Relaxed structures from a DFT study of interstitial H near the interface of amorphous Al2O3 on β-Ga2O3(-201)

They can include metastable forms and reference structures, such as a clean host or a free molecule. Learned potentials proposed many of the starting structures, and made any amorphous part.

A periodic cell (Al48Ga60HO162, net moment 1 μB), relaxed in r2SCAN:
271
Lattice="10.5862 0 0 0.3246 10.5813 0 0 0 25.3893" pbc="T T T"
Al 0.445 9.855 0.05
Ga 3.673 6.606 0.219
Ga 5.96 8.62 0.152
Ga 7.709 0.178 0.363
Ga 9.983 2.017 0.512
Ga 1.697 4.193 0.481
O 5.448 6.878 0.747
O 3.424 4.75 0.793
O 6.439 4.056 0.982
O 0.389 5.462 1.002
O 7.601 9.053 1
O 1.039 2.61 1.121
O 4.768 9.921 1.065
O 9.563 0.348 1.212
O 8.409 6.165 1.173
O 3.878 1.885 1.289
O 8.847 3.321 1.313
O 2.608 7.641 1.28
O 10.49 8.427 1.296
O 1.839 10.374 1.334
O 6.621 1.284 1.425
Ga 6.46 5.823 1.997
Ga 4.227 3.698 2.244
Ga 8.664 8.013 2.189
Ga 3.22 9.219 2.172
Ga 2.088 1.519 2.291
Ga 1.043 7.161 2.28
Ga 7.224 2.826 2.416
Ga 5.091 0.722 2.467
Ga 9.375 4.932 2.475
Ga 10.839 10.045 2.671
O 4.934 5.259 3.093
O 7.107 7.305 3.138
O 2.708 3.141 3.246
O 3.325 0.321 3.312
O 5.472 2.542 3.334
O 7.666 4.571 3.312
O 9.911 6.673 3.26
O 2.087 5.955 3.393
O 4.295 8.126 3.4
O 1.493 8.776 3.424
O 0.605 1.031 3.494
O 10.504 3.871 3.524
O 9.246 9.393 3.466
O 8.322 1.737 3.571
O 6.44 10.178 3.569
Ga 3.783 6.447 3.979
Ga 1.607 4.33 4.117
Ga 5.987 8.456 4.058
Ga 7.786 0.072 4.155
Ga 9.989 2.224 4.176
Ga 9.748 6.855 5.143
Ga 3.197 0.491 5.187
Ga 5.379 2.631 5.218
Ga 7.557 4.738 5.181
Ga 1.385 8.919 5.28
O 4.903 0.935 5.719
O 7.083 3.053 5.744
O 9.265 5.167 5.708
O 0.856 7.234 5.738
O 3.078 9.393 5.754
O 4.21 3.824 5.941
O 6.405 5.935 5.927
O 3.66 6.574 5.873
O 5.855 8.67 5.926
O 7.692 0.239 5.999
O 2.056 1.69 5.972
O 9.868 2.366 6.011
O 1.469 4.462 5.961
O 8.601 8.031 5.952
O 10.793 10.141 5.984
Ga 0.501 1.109 7.003
Ga 8.104 2.003 7.025
Ga 2.674 3.227 6.992
Ga 10.277 4.122 7.009
Ga 4.852 5.356 6.95
Ga 1.893 6.208 6.984
Ga 7.053 7.456 6.97
Ga 4.102 8.324 6.965
Ga 9.23 9.566 6.994
Ga 6.26 10.457 6.986
O 9.319 0.754 8.013
O 6.547 1.421 8.015
O 0.916 2.877 8.008
O 8.728 3.546 8.029
O 3.102 4.998 7.997
O 0.34 5.639 8.022
O 5.28 7.09 7.986
O 2.526 7.756 7.97
O 7.463 9.208 7.999
O 4.718 9.869 7.992
O 1.544 0.04 8.226
O 3.724 2.167 8.214
O 5.891 4.296 8.212
O 8.083 6.398 8.22
O 10.271 8.501 8.224
Ga 3.241 0.484 8.775
Ga 5.404 2.624 8.8
Ga 7.572 4.738 8.814
Ga 9.772 6.831 8.808
Ga 1.381 8.939 8.786
Ga 9.196 0.901 9.868
Ga 0.788 3.034 9.864
Ga 2.98 5.141 9.865
Ga 5.173 7.24 9.852
Ga 7.349 9.353 9.859
O 0.305 1.349 10.424
O 2.49 3.458 10.42
O 4.671 5.575 10.448
O 6.862 7.675 10.436
O 9.038 9.8 10.43
O 3.121 0.632 10.635
O 8.038 2.106 10.637
O 10.214 4.234 10.636
O 4.005 8.432 10.617
O 1.253 9.084 10.645
O 6.187 10.565 10.615
O 5.294 2.765 10.663
O 7.468 4.887 10.682
O 1.825 6.333 10.664
O 9.662 6.982 10.673
Ga 1.354 0.273 11.634
Ga 6.481 1.522 11.644
Ga 4.641 9.976 11.622
Ga 3.534 2.403 11.668
Ga 8.666 3.652 11.658
Ga 5.699 4.523 11.714
Ga 0.258 5.759 11.686
Ga 7.891 6.624 11.719
Ga 2.455 7.866 11.66
Ga 10.085 8.73 11.673
O 10.709 10.279 12.647
O 4.737 1.17 12.719
O 1.99 1.798 12.656
O 6.932 3.294 12.741
O 4.132 3.947 12.681
O 6.325 6.06 12.722
O 8.529 8.167 12.68
O 2.88 9.607 12.669
O 7.516 0.452 12.847
O 9.71 2.585 12.845
O 9.117 5.408 12.784
O 0.687 7.531 12.785
O 5.676 8.913 12.84
O 1.296 4.679 12.86
O 3.459 6.845 12.951
Ga 9.218 0.902 13.347
Ga 0.824 2.999 13.389
Ga 7.364 9.352 13.405
Ga 2.968 5.148 13.452
Ga 5.157 7.27 13.463
Al 2.796 9.743 14.431
Al 4.672 1.221 14.516
Al 6.884 3.388 14.529
Al 9.14 5.494 14.602
Al 0.566 7.648 14.592
O 4.452 10.165 14.948
O 6.299 1.771 15.013
O 8.536 3.874 15.1
O 0.189 5.982 15.12
O 1.298 0.247 15.156
O 9.083 1.002 15.189
O 0.741 2.919 15.221
O 5.666 4.535 15.21
O 2.171 8.244 15.151
O 7.265 9.502 15.25
O 2.882 5.058 15.264
O 8.015 6.682 15.318
O 5.332 7.382 15.314
O 3.53 2.317 15.359
O 9.992 8.765 15.387
Al 6.431 6.076 15.909
Al 1.863 1.723 16.004
Al 7.312 0.671 16.101
Al 4.062 3.909 16.094
Al 9.649 2.731 16.211
Al 5.564 9.065 16.157
Al 10.497 10.362 16.167
Al 1.363 5.171 16.437
Al 8.461 8.312 16.407
Al 2.355 8.32 16.949
O 5.657 0.14 17.071
O 0.111 1.377 17.126
O 7.983 2.233 17.12
O 10.478 4.184 17.174
O 8.739 10.206 17.221
O 1.518 6.8 17.335
O 6.755 8.104 17.327
O 3.956 9.061 17.259
O 2.644 4.189 17.431
O 6.925 5.265 17.394
O 2.61 1.041 17.543
O 1.035 9.447 17.461
O 5.091 3.534 17.668
O 9.312 7.222 17.692
Al 4.101 0.156 17.916
Al 6.97 3.432 18.094
Al 1.084 0.428 18.275
Al 8.202 5.981 18.349
Al 0.332 7.482 18.649
Al 3.809 4.15 18.718
Al 7.811 0.617 18.777
Al 10.221 4.14 18.901
O 8.467 4.296 18.989
Al 6.64 8.341 19.088
O 6.621 1.963 19.196
O 10.729 5.787 19.51
O 4.174 5.603 19.648
O 2.118 7.954 19.612
O 4.366 0.484 19.669
O 7.473 6.862 19.698
O 4.94 8.4 19.704
O 7.557 9.702 19.686
O 9.155 0.744 19.873
O 0.458 2.912 19.862
O 10.306 8.625 19.916
O 1.178 0.206 19.951
O 3.477 2.976 19.998
Al 3.627 7.228 20.082
Al 5.195 2.1 20.276
Al 1.935 3.1 20.814
Al 1.243 9.138 20.84
Al 9.062 9.676 20.84
Al 4.418 9.757 20.802
Al 10.543 1.31 20.885
O 5.774 3.759 20.969
Al 0.346 5.883 21.244
Al 5.023 5.351 21.332
Al 7.979 6.578 21.361
O 1.644 4.695 21.658
O 9.242 5.31 21.751
O 4.109 6.924 21.772
O 2.921 9.465 21.775
O 8.632 8.106 21.904
O 10.609 10.295 21.915
O 5.358 1.517 22
O 1.598 1.853 21.958
O 0.925 7.368 21.97
O 6.422 6.273 22.078
O 5.561 9.372 22.087
O 9.536 2.282 22.239
O 7.839 0.057 22.307
Al 6.181 0.128 22.734
Al 5.544 3.165 22.75
Al 8.81 3.814 22.705
O 4.26 4.476 22.771
Al 5.488 7.691 22.814
Al 9.29 0.701 23.229
Al 2.606 4.778 23.163
O 7.142 3.631 23.362
Al 8.624 8.356 23.649
Al 3.119 9.428 23.566
Al 1.755 1.715 23.682
Al 1.011 7.4 23.699
O 6.917 8.024 23.98
O 3.068 0.532 24.127
O 1.949 3.442 24.14
O 2.206 6.157 24.202
O 9.893 7.119 24.191
O 4.293 8.188 24.182
O 1.541 8.96 24.259
O 0.274 1.005 24.386
O 4.949 2.542 24.399
O 9.217 4.358 24.392
O 9.403 9.77 24.391
O 5.952 0.078 24.497
O 8.372 1.733 24.727
H 4.741 3.284 24.983
Al 7.689 3.455 25.121
Al 4.492 0.943 25.21
Al 9.585 5.811 25.296

A periodic cell (Al48Ga60HO162, net moment 1 μB), relaxed in r2SCAN:
271
Lattice="10.5862 0 0 0.3246 10.5813 0 0 0 25.3893" pbc="T T T"
Al 0.465 9.935 0.03
Ga 3.682 6.821 0.081
Ga 5.996 8.706 0.128
Ga 7.837 0.151 0.418
Ga 9.872 2.233 0.355
Ga 1.608 4.224 0.384
O 3.482 4.715 0.67
O 5.439 6.937 0.719
O 0.433 5.534 1.031
O 7.622 9.079 1.023
O 0.995 2.65 1.056
O 8.394 6.125 1.149
O 4.769 9.943 1.089
O 9.598 0.464 1.174
O 6.189 4.015 1.182
O 6.654 1.435 1.264
O 3.892 1.904 1.261
O 2.619 7.671 1.274
O 10.497 8.491 1.297
O 1.856 10.419 1.306
O 8.789 3.385 1.372
Ga 6.426 5.877 1.998
Ga 2.079 1.581 2.233
Ga 1.036 7.185 2.248
Ga 8.69 8.014 2.188
Ga 3.212 9.263 2.185
Ga 4.38 3.679 2.261
Ga 5.079 0.748 2.429
Ga 7.286 2.876 2.502
Ga 9.347 4.943 2.49
Ga 10.845 10.099 2.636
O 4.904 5.312 3.102
O 7.103 7.343 3.118
O 2.743 3.207 3.16
O 9.894 6.703 3.249
O 3.323 0.369 3.299
O 5.518 2.491 3.374
O 7.653 4.616 3.365
O 2.083 6 3.378
O 4.295 8.171 3.405
O 1.502 8.817 3.401
O 9.264 9.428 3.448
O 0.634 1.068 3.476
O 10.518 3.907 3.533
O 6.472 10.223 3.505
O 8.344 1.736 3.59
Ga 3.768 6.496 3.98
Ga 5.992 8.507 4.036
Ga 1.638 4.357 4.086
Ga 7.804 0.078 4.176
Ga 10.019 2.25 4.168
Ga 9.754 6.876 5.138
Ga 3.195 0.51 5.168
Ga 7.564 4.758 5.225
Ga 5.395 2.62 5.256
Ga 1.383 8.946 5.256
O 4.904 0.926 5.726
O 9.277 5.191 5.719
O 0.862 7.259 5.723
O 3.074 9.415 5.747
O 7.098 3.062 5.759
O 4.225 3.834 5.938
O 1.49 4.482 5.941
O 6.405 5.956 5.94
O 3.66 6.596 5.874
O 8.604 8.051 5.945
O 5.863 8.695 5.91
O 7.692 0.249 6.009
O 2.063 1.711 5.962
O 9.879 2.382 6.007
O 10.793 10.162 5.976
Ga 0.51 1.126 6.995
Ga 8.117 2.015 7.036
Ga 2.681 3.245 6.984
Ga 10.292 4.137 7.002
Ga 4.853 5.374 6.954
Ga 1.899 6.228 6.971
Ga 7.055 7.478 6.969
Ga 4.1 8.344 6.958
Ga 9.237 9.579 6.996
Ga 6.261 10.465 6.997
O 9.325 0.767 8.014
O 6.549 1.435 8.016
O 0.925 2.894 8.002
O 8.739 3.564 8.028
O 3.109 5.013 7.992
O 0.352 5.654 8.014
O 5.281 7.112 7.983
O 2.528 7.772 7.966
O 7.465 9.217 8.001
O 4.718 9.877 7.997
O 1.547 0.056 8.221
O 3.73 2.181 8.209
O 5.898 4.309 8.212
O 8.089 6.413 8.216
O 10.276 8.513 8.22
Ga 3.244 0.499 8.773
Ga 5.408 2.638 8.803
Ga 7.579 4.753 8.815
Ga 9.78 6.842 8.804
Ga 1.385 8.954 8.784
Ga 9.199 0.908 9.871
Ga 0.791 3.043 9.861
Ga 2.982 5.15 9.862
Ga 5.173 7.25 9.85
Ga 7.35 9.36 9.863
O 0.31 1.357 10.42
O 2.493 3.467 10.415
O 4.673 5.583 10.444
O 6.863 7.681 10.435
O 9.041 9.805 10.428
O 3.122 0.639 10.633
O 8.039 2.112 10.637
O 10.215 4.24 10.635
O 4.005 8.439 10.619
O 1.255 9.092 10.643
O 6.188 10.572 10.614
O 5.295 2.773 10.665
O 7.47 4.893 10.682
O 1.826 6.34 10.664
O 9.665 6.989 10.67
Ga 1.355 0.279 11.634
Ga 6.482 1.528 11.647
Ga 4.642 9.983 11.623
Ga 3.533 2.41 11.668
Ga 8.667 3.657 11.659
Ga 5.699 4.53 11.715
Ga 0.26 5.765 11.685
Ga 7.891 6.63 11.719
Ga 2.456 7.872 11.661
Ga 10.086 8.735 11.672
O 10.709 10.285 12.643
O 4.735 1.173 12.718
O 1.989 1.806 12.654
O 6.931 3.298 12.74
O 4.13 3.954 12.68
O 6.325 6.065 12.721
O 8.53 8.172 12.678
O 2.878 9.611 12.671
O 7.516 0.453 12.846
O 9.71 2.587 12.844
O 9.118 5.413 12.781
O 0.687 7.535 12.786
O 5.677 8.917 12.84
O 1.296 4.684 12.859
O 3.459 6.849 12.953
Ga 9.218 0.904 13.347
Ga 0.822 3.004 13.39
Ga 7.365 9.354 13.409
Ga 2.967 5.153 13.456
Ga 5.157 7.274 13.464
Al 2.793 9.739 14.435
Al 4.668 1.218 14.515
Al 6.882 3.386 14.531
Al 9.138 5.495 14.6
Al 0.563 7.646 14.594
O 6.295 1.767 15.008
O 4.449 10.162 14.95
O 8.536 3.875 15.092
O 0.187 5.98 15.12
O 1.296 0.249 15.152
O 9.082 0.994 15.188
O 0.739 2.924 15.222
O 5.662 4.534 15.209
O 2.167 8.241 15.157
O 2.878 5.056 15.269
O 8.011 6.681 15.317
O 5.328 7.38 15.315
O 7.262 9.497 15.254
O 3.527 2.316 15.357
O 9.988 8.761 15.392
Al 6.428 6.075 15.912
Al 1.859 1.724 16.003
Al 7.31 0.672 16.104
Al 4.062 3.905 16.093
Al 9.642 2.732 16.21
Al 5.561 9.061 16.161
Al 10.496 10.359 16.168
Al 1.357 5.163 16.44
Al 8.457 8.303 16.413
Al 2.345 8.316 16.957
O 5.653 0.136 17.07
O 0.105 1.379 17.124
O 7.975 2.239 17.096
O 10.473 4.182 17.18
O 8.728 10.2 17.227
O 1.509 6.79 17.345
O 6.747 8.088 17.332
O 3.95 9.06 17.264
O 2.642 4.181 17.435
O 6.92 5.255 17.392
O 2.606 1.047 17.546
O 1.036 9.455 17.456
O 5.09 3.52 17.664
O 9.306 7.203 17.695
Al 4.097 0.157 17.912
Al 6.968 3.414 18.088
Al 1.078 0.432 18.274
Al 8.201 5.957 18.351
Al 3.81 4.127 18.718
Al 0.32 7.442 18.666
Al 7.79 0.572 18.791
Al 10.207 4.118 18.907
O 8.455 4.27 18.984
Al 6.629 8.292 19.099
O 6.616 1.939 19.186
O 10.692 5.763 19.54
O 2.104 7.923 19.623
O 4.365 0.465 19.667
O 4.18 5.572 19.661
O 7.476 6.822 19.712
O 4.925 8.353 19.709
O 7.54 9.658 19.692
O 1.161 0.193 19.947
O 9.134 0.704 19.88
O 0.451 2.886 19.851
O 10.296 8.598 19.912
O 3.492 2.958 20.009
Al 3.608 7.188 20.099
Al 5.211 2.083 20.292
Al 1.931 3.073 20.797
Al 1.226 9.124 20.83
Al 9.048 9.624 20.844
Al 4.407 9.728 20.779
Al 10.515 1.29 20.887
O 5.81 3.74 20.996
Al 5.035 5.321 21.338
Al 0.313 5.84 21.282
Al 7.988 6.51 21.38
O 1.66 4.677 21.634
O 9.236 5.25 21.829
O 4.083 6.878 21.794
O 2.907 9.454 21.753
O 1.568 1.842 21.947
O 8.643 8.046 21.912
O 10.598 10.254 21.909
O 5.394 1.504 22
O 0.904 7.328 21.994
O 6.41 6.263 22.072
O 5.538 9.345 22.071
O 9.492 2.222 22.232
O 8.143 10.558 22.312
Al 6.162 0.087 22.74
Al 5.617 3.163 22.779
O 4.301 4.454 22.802
Al 5.49 7.673 22.8
Al 8.899 3.749 22.895
Al 2.638 4.805 23.111
Al 9.263 0.653 23.206
O 7.204 3.713 23.514
Al 3.087 9.459 23.532
Al 1.731 1.738 23.667
Al 0.965 7.391 23.722
Al 8.624 8.31 23.659
O 6.909 8.002 23.976
O 3.056 0.566 24.099
O 2.08 3.439 24.118
O 4.254 8.206 24.149
O 2.214 6.16 24.202
O 9.858 7.054 24.229
O 0.24 1.034 24.349
O 1.53 8.964 24.253
O 5.243 2.488 24.449
O 9.79 4.165 24.391
O 9.421 9.734 24.393
O 6.201 10.538 24.495
O 8.26 1.669 24.671
Al 4.494 0.988 25.155
Al 6.84 2.888 25.177
Al 9.585 5.668 25.288
H 3.966 4.195 25.38

A periodic cell (Al48Ga60HO162, charge -1), relaxed in r2SCAN:
271
Lattice="10.5862 0 0 0.3246 10.5813 0 0 0 25.3893" pbc="T T T"
Al 0.509 9.976 0.011
Ga 5.934 8.724 0.136
Ga 3.691 6.64 0.196
Ga 9.926 2.264 0.351
Ga 1.666 4.255 0.369
Ga 7.867 0.161 0.46
O 3.383 4.803 0.765
O 5.466 6.91 0.757
O 7.627 9.074 1.011
O 1.045 2.673 1.077
O 6.262 4.009 1.147
O 0.387 5.526 1.067
O 9.632 0.474 1.187
O 8.379 6.14 1.195
O 6.72 1.384 1.341
O 3.958 1.838 1.26
O 2.624 7.638 1.311
O 10.494 8.478 1.327
O 4.803 9.752 1.289
O 1.872 10.402 1.322
O 8.857 3.351 1.465
Ga 6.458 5.875 2.004
Ga 4.356 3.716 2.067
Ga 2.113 1.565 2.228
Ga 1.04 7.152 2.237
Ga 8.689 8.019 2.183
Ga 3.228 9.214 2.209
Ga 5.119 0.696 2.325
Ga 7.283 2.862 2.492
Ga 9.389 4.925 2.495
Ga 10.863 10.083 2.623
O 4.939 5.276 3.105
O 2.794 3.172 3.173
O 7.118 7.352 3.159
O 3.319 0.36 3.31
O 5.522 2.514 3.329
O 9.902 6.692 3.275
O 7.678 4.618 3.375
O 2.072 5.995 3.446
O 1.5 8.803 3.421
O 0.645 1.052 3.492
O 4.267 8.139 3.514
O 9.271 9.432 3.463
O 10.536 3.909 3.593
O 6.458 10.241 3.564
O 8.336 1.753 3.65
Ga 3.789 6.436 3.97
Ga 5.981 8.517 4.018
Ga 1.68 4.315 4.068
Ga 7.804 0.081 4.166
Ga 10.029 2.237 4.152
Ga 3.21 0.506 5.146
Ga 9.769 6.863 5.136
Ga 5.388 2.627 5.17
Ga 7.571 4.745 5.214
Ga 1.398 8.937 5.254
O 4.897 0.953 5.751
O 7.073 3.069 5.782
O 9.272 5.194 5.751
O 0.859 7.265 5.764
O 3.071 9.43 5.789
O 1.509 4.463 5.943
O 3.672 6.569 5.889
O 5.872 8.691 5.92
O 7.7 0.239 6.015
O 2.077 1.695 5.979
O 9.888 2.372 6.009
O 4.241 3.819 5.951
O 6.421 5.942 5.958
O 8.623 8.035 5.963
O 10.807 10.146 5.997
Ga 4.114 8.332 6.945
Ga 0.518 1.117 6.99
Ga 8.117 2.008 7.015
Ga 2.696 3.231 6.977
Ga 10.306 4.122 6.987
Ga 4.866 5.358 6.951
Ga 1.919 6.21 6.958
Ga 7.064 7.472 6.964
Ga 9.245 9.571 6.994
Ga 6.265 10.465 6.977
O 9.331 0.762 8.015
O 6.566 1.419 8.031
O 0.932 2.884 8.005
O 8.748 3.55 8.029
O 3.118 4.999 8
O 0.367 5.638 8.018
O 5.29 7.104 7.987
O 2.545 7.756 7.976
O 7.473 9.211 8.002
O 4.734 9.867 8.005
O 1.55 0.052 8.238
O 3.732 2.178 8.228
O 5.901 4.307 8.23
O 8.094 6.41 8.229
O 10.281 8.51 8.235
Ga 3.253 0.488 8.764
Ga 5.419 2.626 8.791
Ga 7.591 4.743 8.805
Ga 9.792 6.83 8.793
Ga 1.397 8.942 8.775
Ga 5.175 7.248 9.846
Ga 9.2 0.906 9.863
Ga 0.793 3.039 9.856
Ga 2.984 5.145 9.86
Ga 7.352 9.359 9.856
O 0.308 1.356 10.422
O 2.491 3.466 10.419
O 4.673 5.584 10.446
O 6.863 7.682 10.433
O 9.041 9.806 10.427
O 3.127 0.632 10.63
O 8.043 2.108 10.639
O 10.219 4.235 10.633
O 4.01 8.435 10.623
O 1.26 9.085 10.638
O 6.191 10.566 10.618
O 5.3 2.766 10.659
O 7.475 4.887 10.676
O 1.831 6.335 10.667
O 9.672 6.985 10.663
Ga 1.358 0.275 11.627
Ga 6.485 1.524 11.649
Ga 4.646 9.979 11.628
Ga 3.537 2.404 11.661
Ga 8.67 3.653 11.659
Ga 5.703 4.524 11.707
Ga 0.261 5.762 11.685
Ga 7.893 6.628 11.709
Ga 2.458 7.87 11.664
Ga 10.089 8.732 11.665
O 1.991 1.803 12.646
O 10.71 10.282 12.636
O 4.735 1.168 12.716
O 6.932 3.295 12.739
O 4.133 3.951 12.672
O 6.327 6.064 12.709
O 8.531 8.171 12.671
O 2.877 9.608 12.67
O 7.521 0.446 12.844
O 9.715 2.581 12.839
O 9.119 5.414 12.771
O 0.687 7.535 12.787
O 5.684 8.91 12.839
O 1.299 4.678 12.854
O 3.464 6.846 12.952
Ga 9.221 0.899 13.352
Ga 0.826 2.999 13.392
Ga 7.37 9.35 13.42
Ga 2.969 5.149 13.452
Ga 5.163 7.268 13.47
Al 2.787 9.739 14.439
Al 4.665 1.212 14.52
Al 6.884 3.386 14.536
Al 9.132 5.502 14.593
Al 0.558 7.648 14.603
O 4.445 10.155 14.938
O 6.292 1.765 14.997
O 1.292 0.256 15.147
O 8.542 3.881 15.07
O 10.768 5.977 15.108
O 9.083 0.991 15.188
O 0.739 2.925 15.222
O 5.668 4.54 15.208
O 2.159 8.245 15.16
O 2.879 5.053 15.26
O 8.005 6.687 15.307
O 5.33 7.377 15.317
O 7.262 9.497 15.26
O 3.523 2.313 15.355
O 9.981 8.766 15.397
Al 6.434 6.077 15.929
Al 1.853 1.723 16.016
Al 7.297 0.687 16.124
Al 4.061 3.904 16.096
Al 9.635 2.741 16.21
Al 5.553 9.06 16.169
Al 10.493 10.364 16.178
Al 1.352 5.158 16.44
Al 8.447 8.306 16.425
Al 2.332 8.316 16.971
O 5.629 0.141 17.053
O 0.101 1.384 17.126
O 7.963 2.272 17.057
O 10.469 4.178 17.18
O 8.715 10.218 17.242
O 1.486 6.788 17.321
O 6.739 8.095 17.342
O 3.94 9.056 17.256
O 2.643 4.176 17.423
O 6.94 5.261 17.401
O 1.029 9.467 17.457
O 2.596 1.04 17.55
O 5.093 3.529 17.651
O 9.295 7.21 17.69
Al 4.085 0.145 17.923
Al 6.969 3.411 18.094
Al 1.065 0.441 18.299
Al 8.225 5.944 18.38
Al 3.811 4.125 18.717
Al 0.312 7.442 18.673
Al 7.794 0.544 18.838
Al 10.211 4.095 18.916
O 8.457 4.242 18.986
Al 6.624 8.273 19.122
O 6.612 1.915 19.163
O 10.648 5.765 19.513
O 4.171 5.577 19.638
O 2.071 7.884 19.589
O 4.361 0.437 19.668
O 7.488 6.812 19.73
O 4.915 8.339 19.704
O 7.538 9.641 19.716
O 9.141 0.707 19.909
O 0.475 2.873 19.852
O 10.28 8.598 19.918
O 1.164 0.175 19.966
O 3.493 2.93 19.972
Al 3.587 7.184 20.11
Al 5.2 2.064 20.281
Al 1.957 3.085 20.816
Al 1.214 9.096 20.846
Al 4.41 9.707 20.8
Al 10.547 1.288 20.933
O 5.8 3.738 20.945
Al 9.044 9.624 20.893
Al 5.004 5.305 21.334
Al 0.326 5.849 21.254
Al 7.985 6.509 21.414
O 1.717 4.743 21.522
O 2.899 9.34 21.712
O 9.262 5.259 21.821
O 4.077 6.853 21.789
O 8.632 8.053 21.936
O 10.588 10.25 21.928
O 5.387 1.489 21.979
O 1.612 1.866 21.98
O 0.873 7.34 21.992
O 6.397 6.242 22.081
O 5.538 9.318 22.085
O 9.51 2.227 22.24
O 8.119 10.563 22.373
Al 5.628 3.169 22.735
O 4.227 4.383 22.742
Al 6.118 0.079 22.809
Al 5.486 7.646 22.837
Al 8.918 3.765 22.884
Al 2.583 4.847 23.107
Al 9.273 0.675 23.239
O 7.219 3.75 23.41
Al 3.078 9.294 23.515
Al 1.842 1.825 23.743
Al 0.932 7.372 23.734
Al 8.611 8.341 23.688
O 3.026 0.342 24
O 1.56 3.71 23.976
O 6.905 8.021 23.993
O 2.229 6.228 24.182
O 9.826 7.055 24.243
O 4.266 8.092 24.179
O 1.494 8.931 24.255
O 0.278 1.067 24.37
O 5.412 2.489 24.383
O 9.436 9.757 24.416
O 9.586 4.168 24.474
O 6.041 10.553 24.544
H 3.139 2.44 24.563
O 8.281 1.689 24.694
Al 4.293 1.234 24.925
Al 6.93 2.959 25.102
Al 9.55 5.687 25.317
